Relaxed crystal structures

TeS2 (R-3m), relaxed in HSE06+D3:
{"group": "R-3m", "cell": {"a": 3.741, "c": 17.441}, "sites": [["Te", "3a", 0, 0, 0], ["S", "6c", 0, 0, 0.2459]]}

MoTe7S16 (R-3m), relaxed in HSE06+D3:
{"group": "R-3m", "cell": {"a": 7.423, "c": 34.45}, "sites": [["Mo", "3a", 0, 0, 0], ["Te", "3b", 0, 0, 0.5], ["Te", "9d", 0.5, 0, 0.5], ["Te", "9e", 0.5, 0, 0], ["S", "6c", 0, 0, 0.122], ["S", "6c", 0, 0, 0.3779], ["S", "18h", 0.1568, 0.8432, 0.9593], ["S", "18h", 0.1664, 0.8336, 0.2113]]}

YTe7S16 (R-3m), relaxed in HSE06+D3:
{"group": "R-3m", "cell": {"a": 7.535, "c": 34.038}, "sites": [["Y", "3a", 0, 0, 0], ["Te", "3b", 0, 0, 0.5], ["Te", "9d", 0.5, 0, 0.5], ["Te", "9e", 0.5, 0, 0], ["S", "6c", 0, 0, 0.1223], ["S", "6c", 0, 0, 0.3776], ["S", "18h", 0.1612, 0.8388, 0.7101], ["S", "18h", 0.1664, 0.8336, 0.211]]}

BiTe7S16 (R-3m), relaxed in HSE06+D3:
{"group": "R-3m", "cell": {"a": 7.469, "c": 34.806}, "sites": [["Bi", "3a", 0, 0, 0], ["Te", "3b", 0, 0, 0.5], ["Te", "9d", 0.5, 0, 0.5], ["Te", "9e", 0.5, 0, 0], ["S", "6c", 0, 0, 0.1226], ["S", "6c", 0, 0, 0.3776], ["S", "18h", 0.1588, 0.8412, 0.7117], ["S", "18h", 0.1666, 0.8334, 0.4561]]}

TaTe7S16 (R-3m), relaxed in HSE06+D3:
{"group": "R-3m", "cell": {"a": 7.495, "c": 34.273}, "sites": [["Ta", "3a", 0, 0, 0], ["Te", "3b", 0, 0, 0.5], ["Te", "9d", 0.5, 0, 0.5], ["Te", "9e", 0.5, 0, 0], ["S", "6c", 0, 0, 0.1226], ["S", "6c", 0, 0, 0.3769], ["S", "18h", 0.1556, 0.8444, 0.9594], ["S", "18h", 0.1665, 0.8335, 0.2109]]}

WTe7S16 (R-3m), relaxed in HSE06+D3:
{"group": "R-3m", "cell": {"a": 7.49, "c": 33.992}, "sites": [["W", "3a", 0, 0, 0], ["Te", "3b", 0, 0, 0.5], ["Te", "9d", 0.5, 0, 0.5], ["Te", "9e", 0.5, 0, 0], ["S", "6c", 0, 0, 0.1222], ["S", "6c", 0, 0, 0.3771], ["S", "18h", 0.1515, 0.8485, 0.9603], ["S", "18h", 0.1663, 0.8337, 0.2113]]}

ScTe7S16 (R-3m), relaxed in HSE06+D3:
{"group": "R-3m", "cell": {"a": 7.448, "c": 34.263}, "sites": [["Sc", "3a", 0, 0, 0], ["Te", "3b", 0, 0, 0.5], ["Te", "9d", 0.5, 0, 0.5], ["Te", "9e", 0.5, 0, 0], ["S", "6c", 0, 0, 0.122], ["S", "6c", 0, 0, 0.3777], ["S", "18h", 0.1645, 0.8355, 0.9578], ["S", "18h", 0.1663, 0.8337, 0.2113]]}

SbTe7S16 (R-3m), relaxed in HSE06+D3:
{"group": "R-3m", "cell": {"a": 7.474, "c": 34.679}, "sites": [["Sb", "3a", 0, 0, 0], ["Te", "3b", 0, 0, 0.5], ["Te", "9d", 0.5, 0, 0.5], ["Te", "9e", 0.5, 0, 0], ["S", "6c", 0, 0, 0.1226], ["S", "6c", 0, 0, 0.3773], ["S", "18h", 0.1653, 0.8347, 0.9565], ["S", "18h", 0.1666, 0.8334, 0.2106]]}

TiTe7S16 (R-3m), relaxed in HSE06+D3:
{"group": "R-3m", "cell": {"a": 7.408, "c": 34.593}, "sites": [["Ti", "3a", 0, 0, 0], ["Te", "3b", 0, 0, 0.5], ["Te", "9d", 0.5, 0, 0.5], ["Te", "9e", 0.5, 0, 0], ["S", "6c", 0, 0, 0.1222], ["S", "6c", 0, 0, 0.3777], ["S", "18h", 0.1554, 0.8446, 0.9593], ["S", "18h", 0.1665, 0.8335, 0.2112]]}

TiTe7S16 (C2), no spin, relaxed in HSE06+D3:
{"group": "C2", "cell": {"a": 13.047, "b": 7.802, "c": 12.408, "beta": 113.97}, "sites": [["Ti", "2a", 0, 0, 0], ["Te", "2a", 0, 0.547, 0], ["Te", "2b", 0, 0.4818, 0.5], ["Te", "2b", 0, 0.9848, 0.5], ["Te", "4c", 0.2375, 0.2125, 0.0133], ["Te", "4c", 0.2497, 0.7822, 0.5019], ["S", "4c", 0.1043, 0.0176, 0.8762], ["S", "4c", 0.1113, 0.4688, 0.3634], ["S", "4c", 0.1117, 0.9683, 0.3655], ["S", "4c", 0.1147, 0.5276, 0.8658], ["S", "4c", 0.1206, 0.7616, 0.1223], ["S", "4c", 0.1288, 0.1998, 0.1313], ["S", "4c", 0.1383, 0.7989, 0.6363], ["S", "4c", 0.1393, 0.2968, 0.6353]]}
